Relaxed crystal structures

Rb5ZnGeBr3 (P4/nmm), relaxed in r2SCAN:
{"group": "P4/nmm", "origin": 2, "cell": {"a": 5.865, "c": 26.164}, "sites": [["Rb", "2a", 0.75, 0.25, 0], ["Rb", "2c", 0.25, 0.25, 0.181], ["Rb", "2c", 0.25, 0.25, 0.8151], ["Rb", "4f", 0.75, 0.25, 0.3791], ["Zn", "2b", 0.75, 0.25, 0.5], ["Ge", "2c", 0.25, 0.25, 0.5095], ["Br", "2c", 0.25, 0.25, 0.3077], ["Br", "4f", 0.75, 0.25, 0.1278]]}

Rb5ZnGeBr3 (Pmma), relaxed in r2SCAN:
{"group": "Pmma", "cell": {"a": 6.845, "b": 17.189, "c": 7.056}, "sites": [["Zn", "2a", 0, 0, 0], ["Ge", "2e", 0.25, 0, 0.2346], ["Rb", "4k", 0.25, 0.1065, 0.6764], ["Rb", "4k", 0.25, 0.2951, 0.2284], ["Br", "4k", 0.25, 0.3024, 0.7308], ["Rb", "2f", 0.25, 0.5, 0.7381], ["Br", "2f", 0.25, 0.5, 0.2374]]}

Rb5ZnGeBr3 (Cmcm), relaxed in r2SCAN:
{"group": "Cmcm", "cell": {"a": 17.052, "b": 14.285, "c": 6.564}, "sites": [["Zn", "4a", 0, 0, 0], ["Ge", "4c", 0, 0.1209, 0.25], ["Rb", "8g", 0.2236, 0.1014, 0.25], ["Rb", "8g", 0.1021, 0.81, 0.25], ["Rb", "4c", 0, 0.3741, 0.25], ["Br", "4c", 0, 0.6113, 0.25], ["Br", "8g", 0.2101, 0.3605, 0.25]]}

Rb5ZnGeBr3 (P21/m), relaxed in r2SCAN:
{"group": "P2_1/m", "cell": {"a": 6.729, "b": 6.791, "c": 17.775, "beta": 87.21}, "sites": [["Zn", "2a", 0, 0, 0], ["Ge", "2e", 0.0855, 0.25, 0.089], ["Rb", "2e", 0.4599, 0.75, 0.0405], ["Rb", "2e", 0.5544, 0.25, 0.1965], ["Rb", "2e", 0.0141, 0.75, 0.188], ["Br", "2e", 0.5145, 0.75, 0.2242], ["Br", "2e", 0.5192, 0.25, 0.3954], ["Br", "2e", 0.0052, 0.75, 0.4024], ["Rb", "2e", 0.5048, 0.75, 0.4101], ["Rb", "2e", 0.0186, 0.25, 0.4001]]}

Rb5ZnGeBr3 (P21/m), relaxed in r2SCAN:
{"group": "P2_1/m", "cell": {"a": 6.846, "b": 6.808, "c": 67.609, "beta": 86.18}, "sites": [["Zn", "4f", 0.3035, 0.0014, 0.0455], ["Zn", "4f", 0.8882, -0.0001, 0.139], ["Ge", "2e", 0.4369, 0.25, 0.0659], ["Ge", "2e", 0.1649, 0.75, 0.0259], ["Ge", "2e", 1.016, 0.25, 0.1597], ["Ge", "2e", 0.7796, 0.75, 0.117], ["Rb", "2e", 0.3302, 0.25, 0.9977], ["Rb", "2e", 0.7426, 0.75, 0.063], ["Rb", "2e", 0.8656, 0.25, 0.0289], ["Rb", "2e", 0.2747, 0.75, 0.0918], ["Rb", "2e", 0.9279, 0.25, 0.0908], ["Rb", "2e", 0.4572, 0.25, 0.1214], ["Rb", "2e", 0.3393, 0.75, 0.1494], ["Rb", "2e", 0.4754, 0.25, 0.1872], ["Rb", "2e", 0.9183, 0.75, 0.1882], ["Br", "2e", 0.422, 0.75, 0.1964], ["Br", "2e", 0.4263, 0.25, 0.2417], ["Rb", "2e", 0.4107, 0.75, 0.2449], ["Br", "2e", 0.9114, 0.75, 0.2419], ["Rb", "2e", 0.9265, 0.25, 0.2412], ["Rb", "2e", 0.3885, 0.25, 0.2936], ["Br", "2e", 0.3824, 0.75, 0.2955], ["Rb", "2e", 0.8835, 0.75, 0.2938], ["Br", "2e", 0.8891, 0.25, 0.2929], ["Br", "2e", 0.353, 0.25, 0.3453], ["Rb", "2e", 0.3507, 0.75, 0.3463], ["Br", "2e", 0.8512, 0.75, 0.3454], ["Rb", "2e", 0.8533, 0.25, 0.3449], ["Rb", "2e", 0.3184, 0.25, 0.3969], ["Br", "2e", 0.3175, 0.75, 0.3975], ["Rb", "2e", 0.8178, 0.75, 0.397], ["Br", "2e", 0.8186, 0.25, 0.3966], ["Br", "2e", 0.2842, 0.25, 0.4485], ["Rb", "2e", 0.2838, 0.75, 0.4488], ["Br", "2e", 0.7839, 0.75, 0.4485], ["Rb", "2e", 0.7843, 0.25, 0.4482], ["Rb", "2e", 0.2501, 0.25, 0.5], ["Br", "2e", 0.2498, 0.75, 0.5002]]}

Rb5ZnGeBr3 (P-4m2), relaxed in r2SCAN:
{"group": "P-4m2", "cell": {"a": 9.516, "c": 18.391}, "sites": [["Ge", "4j", 0.2128, 0, 0.0937], ["Zn", "4j", 0.1483, 0, 0.9538], ["Rb", "4k", 0.1944, 0.5, 0.035], ["Rb", "4j", 0.2406, 0, 0.7793], ["Rb", "4k", 0.2334, 0.5, 0.8071], ["Br", "4k", 0.2537, 0.5, 0.2214], ["Rb", "4j", 0.2513, 0, 0.4066], ["Rb", "4k", 0.2535, 0.5, 0.4049], ["Br", "4j", 0.2474, 0, 0.5911], ["Br", "4k", 0.2449, 0.5, 0.6011]]}

Rb5ZnGeBr3 (P4/mmm), relaxed in r2SCAN:
{"group": "P4/mmm", "cell": {"a": 9.763, "c": 17.935}, "sites": [["Ge", "4j", 0.2451, 0.2451, 0], ["Zn", "4l", 0.2224, 0, 0], ["Rb", "2g", 0, 0, 0.139], ["Rb", "4i", 0, 0.5, 0.1066], ["Rb", "2h", 0.5, 0.5, 0.096], ["Rb", "8r", 0.2518, 0.2518, 0.3038], ["Br", "2g", 0, 0, 0.3191], ["Br", "4i", 0, 0.5, 0.3056], ["Br", "2h", 0.5, 0.5, 0.302], ["Br", "4k", 0.2515, 0.2515, 0.5], ["Rb", "1b", 0, 0, 0.5], ["Rb", "1d", 0.5, 0.5, 0.5], ["Rb", "2e", 0, 0.5, 0.5]]}

Rb5ZnGeBr3 (P-62m), relaxed in r2SCAN:
{"group": "P-62m", "cell": {"a": 15.271, "c": 7.264}, "sites": [["Ge", "3f", 0.183, 0, 0], ["Zn", "3f", 0.9018, 0, 0], ["Rb", "3g", 0.213, 0, 0.5], ["Rb", "6i", 0.7147, 0, 0.2562], ["Rb", "6j", 0.4475, 0.1621, 0], ["Br", "3f", 0.5378, 0, 0], ["Br", "6k", 0.4307, 0.2225, 0.5]]}

Rb5ZnGeBr3 (C2/c), relaxed in r2SCAN:
{"group": "I2/a", "cell": {"a": 13.168, "b": 17.044, "c": 14.205, "beta": 89.6}, "sites": [["Zn", "4a", 0, 0, 0], ["Zn", "4e", 0.25, -0.0051, 0], ["Ge", "8f", 0.1241, 0.0122, 0.1197], ["Rb", "8f", 0.121, 0.2563, 0.0991], ["Rb", "8f", 0.1288, 0.8011, 0.1023], ["Rb", "8f", 0.1425, 0.1036, 0.8305], ["Rb", "8f", 0.093, 0.8952, 0.7823], ["Rb", "8f", 0.1299, -0.0076, 0.3744], ["Br", "8f", 0.1221, 0.0369, 0.6103], ["Br", "8f", 0.1074, 0.2054, 0.354], ["Br", "8f", 0.1378, 0.7853, 0.3658]]}

Rb5ZnGeBr3 (P21/m), relaxed in r2SCAN:
{"group": "P2_1/m", "cell": {"a": 6.805, "b": 6.793, "c": 34.364, "beta": 93.64}, "sites": [["Rb", "2e", 0.1331, 0.25, 0.1891], ["Rb", "2e", 0.1592, 0.25, 0.0595], ["Rb", "2e", 0.2151, 0.25, 0.398], ["Rb", "2e", 0.2793, 0.25, 0.6016], ["Rb", "2e", 0.3126, 0.25, 0.809], ["Rb", "2e", 0.6789, 0.25, 0.294], ["Rb", "2e", 0.6839, 0.25, 0.0025], ["Rb", "2e", 0.7361, 0.25, 0.8862], ["Rb", "2e", 0.7475, 0.25, 0.4972], ["Rb", "2e", 0.8049, 0.25, 0.6974], ["Zn", "4f", 0.2799, 0.0011, 0.9057], ["Ge", "2e", 0.1816, 0.25, 0.9506], ["Ge", "2e", 0.5968, 0.25, 0.1356], ["Br", "2e", 0.1794, 0.25, 0.2958], ["Br", "2e", 0.2483, 0.25, 0.4998], ["Br", "2e", 0.3057, 0.25, 0.7037], ["Br", "2e", 0.7141, 0.25, 0.3954], ["Br", "2e", 0.7781, 0.25, 0.5975], ["Br", "2e", 0.8148, 0.25, 0.7931]]}

RbBr (Pm-3m), no spin, relaxed in r2SCAN:
{"group": "Pm-3m", "cell": {"a": 4.128}, "sites": [["Rb", "1a", 0, 0, 0], ["Br", "1b", 0.5, 0.5, 0.5]]}
